Relaxed structures from a DFT study of cyclo[CH(SiCl3)CHCHCHCH] adsorbed on Co/Si-terminated CoSi2(110)

They can include metastable forms and reference structures, such as a clean host or a free molecule. Learned potentials proposed many of the starting structures, and made any amorphous part.

A slab (C5Cl3Co30H5Si61), relaxed in rev-vdW-DF2 with the first 54 atoms held:
104
Lattice="11.3475 0 0 -3.7825 10.6985 0 0 0 25" pbc="T T F"
Co 0 0 6
Si 6.935 0.446 6
Si 9.456 1.337 6
Co 5.043 1.783 6
Si 0.63 2.229 6
Si 3.152 3.12 6
Co -1.261 3.566 6
Si 5.674 4.012 6
Si 8.195 4.904 6
Co 3.783 5.349 6
Si -0.63 5.795 6
Si 1.891 6.687 6
Co -2.522 7.132 6
Si 4.413 7.578 6
Si 6.935 8.47 6
Co 2.522 8.915 6
Si -1.891 9.361 6
Si 0.63 10.253 6
Si 1.261 0.446 7.891
Co 8.195 0.892 7.891
Si 3.783 1.337 7.891
Si 6.304 2.229 7.891
Co 1.891 2.675 7.891
Si 8.826 3.12 7.891
Si 0 4.012 7.891
Co 6.935 4.458 7.891
Si 2.522 4.904 7.891
Si 5.043 5.795 7.891
Co 0.63 6.241 7.891
Si 7.565 6.687 7.891
Si -1.261 7.578 7.891
Co 5.674 8.024 7.891
Si 1.261 8.47 7.891
Si 3.782 9.361 7.891
Co -0.63 9.807 7.891
Si 6.304 10.253 7.891
Co 0 0 9.783
Si 6.935 0.446 9.783
Si 9.456 1.337 9.783
Co 5.043 1.783 9.783
Si 0.63 2.229 9.783
Si 3.152 3.12 9.783
Co -1.261 3.566 9.783
Si 5.674 4.012 9.783
Si 8.195 4.904 9.783
Co 3.783 5.349 9.783
Si -0.63 5.795 9.783
Si 1.891 6.687 9.783
Co -2.522 7.132 9.783
Si 4.413 7.578 9.783
Si 6.935 8.47 9.783
Co 2.522 8.915 9.783
Si -1.891 9.361 9.783
Si 0.63 10.253 9.783
Co 8.184 0.883 11.619
Co 6.91 4.46 11.608
Co 0.612 6.227 11.603
Co 5.711 8.028 11.593
Si 1.275 0.452 11.663
Si 6.327 2.239 11.664
Si 8.797 3.119 11.689
Si -0.02 4.014 11.684
Si 2.508 4.939 11.689
Si 5.044 5.831 11.66
Si 7.577 6.67 11.686
Si -1.256 7.568 11.674
Si 1.278 8.424 11.692
Si 3.817 9.331 11.659
Si 6.297 10.258 11.665
Si 3.883 1.371 11.837
Co 1.957 2.682 11.775
Co -0.573 9.841 11.771
Si 0.444 2.208 13.38
Si -2.027 9.275 13.399
Si 7.025 0.275 13.528
Si 5.641 4.2 13.54
Co 3.735 5.575 13.526
Si -0.616 5.782 13.539
Co 8.828 7.074 13.538
Co 2.638 8.706 13.527
Co 7.519 10.687 13.509
Si 9.369 1.315 13.597
Si 3.256 3.256 13.607
Co 10.002 3.578 13.554
Si 8.056 4.865 13.591
Si 1.677 6.603 13.649
Si 4.678 7.665 13.641
Si 6.927 8.433 13.585
Si 0.798 10.208 13.605
Co 5.318 1.875 13.681
H 2.061 0.73 14.838
C 4.116 0.122 15.43
C 3.284 2.487 15.431
C 2.846 1.004 15.571
C 5.24 1.104 15.655
C 4.775 2.425 15.656
H 6.195 0.807 16.09
H 2.757 3.174 16.115
H 5.334 3.254 16.09
H 0.353 9.954 16.113
Si 2.006 0.708 17.217
Cl 0.334 1.892 17.362
Cl -2.348 9.439 17.359
Cl 3.273 1.149 18.771

A slab (C5Cl3Co30H5Si61), relaxed in rev-vdW-DF2 with the first 54 atoms held:
104
Lattice="11.3475 0 0 -3.7825 10.6985 0 0 0 25" pbc="T T F"
Co 0 0 6
Si 6.935 0.446 6
Si 9.456 1.337 6
Co 5.043 1.783 6
Si 0.63 2.229 6
Si 3.152 3.12 6
Co -1.261 3.566 6
Si 5.674 4.012 6
Si 8.195 4.904 6
Co 3.783 5.349 6
Si -0.63 5.795 6
Si 1.891 6.687 6
Co -2.522 7.132 6
Si 4.413 7.578 6
Si 6.935 8.47 6
Co 2.522 8.915 6
Si -1.891 9.361 6
Si 0.63 10.253 6
Si 1.261 0.446 7.891
Co 8.195 0.892 7.891
Si 3.783 1.337 7.891
Si 6.304 2.229 7.891
Co 1.891 2.675 7.891
Si 8.826 3.12 7.891
Si 0 4.012 7.891
Co 6.935 4.458 7.891
Si 2.522 4.904 7.891
Si 5.043 5.795 7.891
Co 0.63 6.241 7.891
Si 7.565 6.687 7.891
Si -1.261 7.578 7.891
Co 5.674 8.024 7.891
Si 1.261 8.47 7.891
Si 3.782 9.361 7.891
Co -0.63 9.807 7.891
Si 6.304 10.253 7.891
Co 0 0 9.783
Si 6.935 0.446 9.783
Si 9.456 1.337 9.783
Co 5.043 1.783 9.783
Si 0.63 2.229 9.783
Si 3.152 3.12 9.783
Co -1.261 3.566 9.783
Si 5.674 4.012 9.783
Si 8.195 4.904 9.783
Co 3.783 5.349 9.783
Si -0.63 5.795 9.783
Si 1.891 6.687 9.783
Co -2.522 7.132 9.783
Si 4.413 7.578 9.783
Si 6.935 8.47 9.783
Co 2.522 8.915 9.783
Si -1.891 9.361 9.783
Si 0.63 10.253 9.783
Co 1.877 2.692 11.622
Co 0.603 6.236 11.587
Co 5.696 8.038 11.617
Co -0.63 9.783 11.63
Si 1.271 0.447 11.678
Co 8.198 0.892 11.689
Si 3.762 1.327 11.683
Si 6.284 2.21 11.689
Si 8.848 3.094 11.685
Si -0.033 3.993 11.735
Co 6.929 4.462 11.722
Si 2.511 4.928 11.697
Si 5.016 5.834 11.69
Si 7.576 6.739 11.698
Si -1.302 7.577 11.74
Si 1.279 8.448 11.704
Si 3.786 9.34 11.701
Si 6.336 10.254 11.693
Si 8.293 4.938 13.34
Si 5.496 3.986 13.445
Co 0.05 0.013 13.541
Si 6.862 0.389 13.518
Si 9.537 1.351 13.495
Co 5 1.76 13.545
Si -0.519 5.836 13.494
Si 0.678 2.279 13.579
Si 3.081 3.145 13.583
Co 3.737 5.441 13.564
Si 1.741 6.641 13.616
Si 4.57 7.632 13.6
Si 6.937 8.488 13.561
Co 2.559 8.826 13.575
Si -1.819 9.339 13.587
Si 0.606 10.183 13.576
Co -1.275 3.647 13.771
Co -2.476 7.053 13.771
C 8.636 4.237 15.298
C 8.12 5.7 15.3
H 7.071 5.879 15.549
H 7.93 3.442 15.551
C -1.335 4.26 15.758
C -2.141 6.544 15.76
H -0.013 6.011 16.152
H -0.908 3.394 16.271
C -1.045 5.646 16.315
H -2.351 7.487 16.272
Si -1.203 5.586 18.201
Cl 8.287 4.927 18.773
Cl 0.218 4.312 18.953
Cl -0.895 7.464 18.964

A slab (C5Cl3Co30H5Si61), relaxed in rev-vdW-DF2 with the first 54 atoms held:
104
Lattice="11.3475 0 0 -3.7825 10.6985 0 0 0 25" pbc="T T F"
Co 0 0 6
Si 6.935 0.446 6
Si 9.456 1.337 6
Co 5.043 1.783 6
Si 0.63 2.229 6
Si 3.152 3.12 6
Co -1.261 3.566 6
Si 5.674 4.012 6
Si 8.195 4.904 6
Co 3.783 5.349 6
Si -0.63 5.795 6
Si 1.891 6.687 6
Co -2.522 7.132 6
Si 4.413 7.578 6
Si 6.935 8.47 6
Co 2.522 8.915 6
Si -1.891 9.361 6
Si 0.63 10.253 6
Si 1.261 0.446 7.891
Co 8.195 0.892 7.891
Si 3.783 1.337 7.891
Si 6.304 2.229 7.891
Co 1.891 2.675 7.891
Si 8.826 3.12 7.891
Si 0 4.012 7.891
Co 6.935 4.458 7.891
Si 2.522 4.904 7.891
Si 5.043 5.795 7.891
Co 0.63 6.241 7.891
Si 7.565 6.687 7.891
Si -1.261 7.578 7.891
Co 5.674 8.024 7.891
Si 1.261 8.47 7.891
Si 3.782 9.361 7.891
Co -0.63 9.807 7.891
Si 6.304 10.253 7.891
Co 0 0 9.783
Si 6.935 0.446 9.783
Si 9.456 1.337 9.783
Co 5.043 1.783 9.783
Si 0.63 2.229 9.783
Si 3.152 3.12 9.783
Co -1.261 3.566 9.783
Si 5.674 4.012 9.783
Si 8.195 4.904 9.783
Co 3.783 5.349 9.783
Si -0.63 5.795 9.783
Si 1.891 6.687 9.783
Co -2.522 7.132 9.783
Si 4.413 7.578 9.783
Si 6.935 8.47 9.783
Co 2.522 8.915 9.783
Si -1.891 9.361 9.783
Si 0.63 10.253 9.783
Si 8.786 3.136 11.641
Si 0.016 4.047 11.639
Co 6.919 4.484 11.632
Co 0.624 6.261 11.624
Co 5.65 8.007 11.587
Co -0.598 9.819 11.589
Si 1.261 0.391 11.744
Si 3.809 1.331 11.698
Si 6.314 2.244 11.681
Co 1.864 2.644 11.748
Si 2.511 4.912 11.685
Si 5.007 5.793 11.711
Si 7.563 6.712 11.678
Si -1.271 7.598 11.677
Si 1.278 8.479 11.705
Si 3.777 9.333 11.696
Si 6.346 10.205 11.748
Co 8.239 0.879 11.75
Co -1.286 3.643 13.406
Si 6.849 0.385 13.461
Si 3.251 3.159 13.452
Si 5.708 4.036 13.544
Si 8.206 5.01 13.522
Si -0.696 5.876 13.538
Si 1.818 6.64 13.549
Si 9.563 1.331 13.567
Co 5.078 1.796 13.565
Si 0.556 2.157 13.567
Co 3.751 5.362 13.58
Co -2.57 7.28 13.562
Si 4.443 7.59 13.58
Si 6.74 8.319 13.576
Co 2.519 8.875 13.57
Si -1.644 9.375 13.568
Si 0.618 10.238 13.591
Co -3.671 10.392 13.686
C 9.677 1.087 15.521
C 0.625 1.9 15.52
C 0.618 0.388 15.617
H -1.146 3.253 15.588
C 6.852 10.614 15.618
H 8.716 0.962 16.039
C -0.799 2.276 16.01
H 1.45 2.408 16.036
H 6.543 9.664 16.052
H -2.326 10.542 16.051
Si -0.907 2.575 17.861
Cl 8.503 3.075 18.318
Cl 0.324 4.148 18.334
Cl 10.986 0.947 18.984

A slab (C5Cl3Co30H5Si61), relaxed in rev-vdW-DF2 with the first 54 atoms held:
104
Lattice="11.3475 0 0 -3.7825 10.6985 0 0 0 25" pbc="T T F"
Co 0 0 6
Si 6.935 0.446 6
Si 9.456 1.337 6
Co 5.043 1.783 6
Si 0.63 2.229 6
Si 3.152 3.12 6
Co -1.261 3.566 6
Si 5.674 4.012 6
Si 8.195 4.904 6
Co 3.783 5.349 6
Si -0.63 5.795 6
Si 1.891 6.687 6
Co -2.522 7.132 6
Si 4.413 7.578 6
Si 6.935 8.47 6
Co 2.522 8.915 6
Si -1.891 9.361 6
Si 0.63 10.253 6
Si 1.261 0.446 7.891
Co 8.195 0.892 7.891
Si 3.783 1.337 7.891
Si 6.304 2.229 7.891
Co 1.891 2.675 7.891
Si 8.826 3.12 7.891
Si 0 4.012 7.891
Co 6.935 4.458 7.891
Si 2.522 4.904 7.891
Si 5.043 5.795 7.891
Co 0.63 6.241 7.891
Si 7.565 6.687 7.891
Si -1.261 7.578 7.891
Co 5.674 8.024 7.891
Si 1.261 8.47 7.891
Si 3.782 9.361 7.891
Co -0.63 9.807 7.891
Si 6.304 10.253 7.891
Co 0 0 9.783
Si 6.935 0.446 9.783
Si 9.456 1.337 9.783
Co 5.043 1.783 9.783
Si 0.63 2.229 9.783
Si 3.152 3.12 9.783
Co -1.261 3.566 9.783
Si 5.674 4.012 9.783
Si 8.195 4.904 9.783
Co 3.783 5.349 9.783
Si -0.63 5.795 9.783
Si 1.891 6.687 9.783
Co -2.522 7.132 9.783
Si 4.413 7.578 9.783
Si 6.935 8.47 9.783
Co 2.522 8.915 9.783
Si -1.891 9.361 9.783
Si 0.63 10.253 9.783
Si 3.745 1.372 11.645
Co 1.866 2.684 11.649
Co 6.927 4.458 11.612
Co 0.627 6.23 11.605
Co 5.677 8.02 11.618
Si 1.241 0.455 11.694
Co 8.208 0.9 11.697
Si 6.271 2.24 11.712
Si 8.827 3.153 11.687
Si -0.029 4.023 11.709
Si 2.528 4.915 11.685
Si 5.027 5.795 11.693
Si 7.568 6.679 11.706
Si -1.27 7.54 11.703
Si 1.281 8.425 11.675
Si 3.782 9.323 11.709
Co -0.627 9.802 11.747
Si 6.318 10.234 11.684
Si 0.79 10.301 13.376
Si 6.969 0.467 13.485
Si 9.551 1.408 13.461
Si 3.124 3.155 13.526
Si 5.664 4.021 13.524
Si 1.852 6.617 13.548
Si -2.017 9.278 13.466
Co 4.944 1.781 13.591
Si 0.618 2.244 13.554
Co 10.058 3.631 13.585
Si 8.077 4.83 13.567
Co 3.772 5.362 13.551
Si -0.528 5.846 13.588
Co 8.824 7.054 13.585
Si 4.456 7.593 13.563
Si 6.878 8.417 13.588
Co 2.518 8.882 13.645
Co 7.553 10.687 13.566
C 5.16 0.478 15.306
C 1.354 9.621 15.285
C 6.674 0.754 15.392
H 0.446 9.091 15.602
H 6.94 1.757 15.747
C 2.663 9.106 15.67
H 4.593 10.134 15.876
H 4.495 0.91 16.064
C 3.525 10.261 16.139
H 2.733 8.143 16.184
Si 3.536 10.449 18.012
Cl 8.386 1.432 18.51
Cl 1.637 10.614 18.782
Cl 4.436 8.807 18.854

A slab (C5Cl3Co30H5Si61), relaxed in rev-vdW-DF2 with the first 54 atoms held:
104
Lattice="11.3475 0 0 -3.7825 10.6985 0 0 0 25" pbc="T T F"
Co 0 0 6
Si 6.935 0.446 6
Si 9.456 1.337 6
Co 5.043 1.783 6
Si 0.63 2.229 6
Si 3.152 3.12 6
Co -1.261 3.566 6
Si 5.674 4.012 6
Si 8.195 4.904 6
Co 3.783 5.349 6
Si -0.63 5.795 6
Si 1.891 6.687 6
Co -2.522 7.132 6
Si 4.413 7.578 6
Si 6.935 8.47 6
Co 2.522 8.915 6
Si -1.891 9.361 6
Si 0.63 10.253 6
Si 1.261 0.446 7.891
Co 8.195 0.892 7.891
Si 3.783 1.337 7.891
Si 6.304 2.229 7.891
Co 1.891 2.675 7.891
Si 8.826 3.12 7.891
Si 0 4.012 7.891
Co 6.935 4.458 7.891
Si 2.522 4.904 7.891
Si 5.043 5.795 7.891
Co 0.63 6.241 7.891
Si 7.565 6.687 7.891
Si -1.261 7.578 7.891
Co 5.674 8.024 7.891
Si 1.261 8.47 7.891
Si 3.782 9.361 7.891
Co -0.63 9.807 7.891
Si 6.304 10.253 7.891
Co 0 0 9.783
Si 6.935 0.446 9.783
Si 9.456 1.337 9.783
Co 5.043 1.783 9.783
Si 0.63 2.229 9.783
Si 3.152 3.12 9.783
Co -1.261 3.566 9.783
Si 5.674 4.012 9.783
Si 8.195 4.904 9.783
Co 3.783 5.349 9.783
Si -0.63 5.795 9.783
Si 1.891 6.687 9.783
Co -2.522 7.132 9.783
Si 4.413 7.578 9.783
Si 6.935 8.47 9.783
Co 2.522 8.915 9.783
Si -1.891 9.361 9.783
Si 0.63 10.253 9.783
Co 8.201 0.871 11.624
Co 1.907 2.648 11.632
Si 8.81 3.085 11.64
Si 0.04 3.997 11.641
Co 5.641 8.012 11.589
Co -0.607 9.824 11.587
Si 1.262 0.421 11.678
Si 3.819 1.34 11.711
Si 6.315 2.22 11.685
Co 6.962 4.489 11.748
Si 2.511 4.888 11.681
Si 5.017 5.802 11.698
Co 0.588 6.254 11.749
Si 7.564 6.741 11.744
Si -1.303 7.626 11.748
Si 1.266 8.499 11.696
Si 3.766 9.353 11.705
Si 6.314 10.233 11.678
Co -1.234 3.49 13.405
Si 7.009 0.493 13.549
Si 9.521 1.258 13.538
Si 0.62 2.123 13.522
Si 3.118 3.096 13.545
Si 5.575 3.973 13.452
Si 1.977 6.748 13.46
Co 5.075 1.77 13.58
Si 8.271 4.974 13.568
Co 3.748 5.336 13.565
Si -0.736 5.803 13.566
Si 4.425 7.593 13.591
Si 6.687 8.457 13.568
Co 2.524 8.956 13.57
Si -1.698 9.512 13.575
Si 0.599 10.241 13.58
Co 7.613 10.551 13.562
Co 8.714 7.439 13.686
C 8.207 5.23 15.521
C -0.849 6.054 15.52
H -1.364 3.886 15.588
C 8.207 6.743 15.617
C -1.811 7.22 15.617
H 7.385 4.719 16.039
C -1.714 4.861 16.01
H 0.112 6.184 16.036
H 7.366 7.285 16.049
H -1.507 8.172 16.051
Si -1.599 4.563 17.861
Cl 8.508 3.001 18.344
Cl 0.338 4.047 18.306
Cl -2.123 6.197 18.985
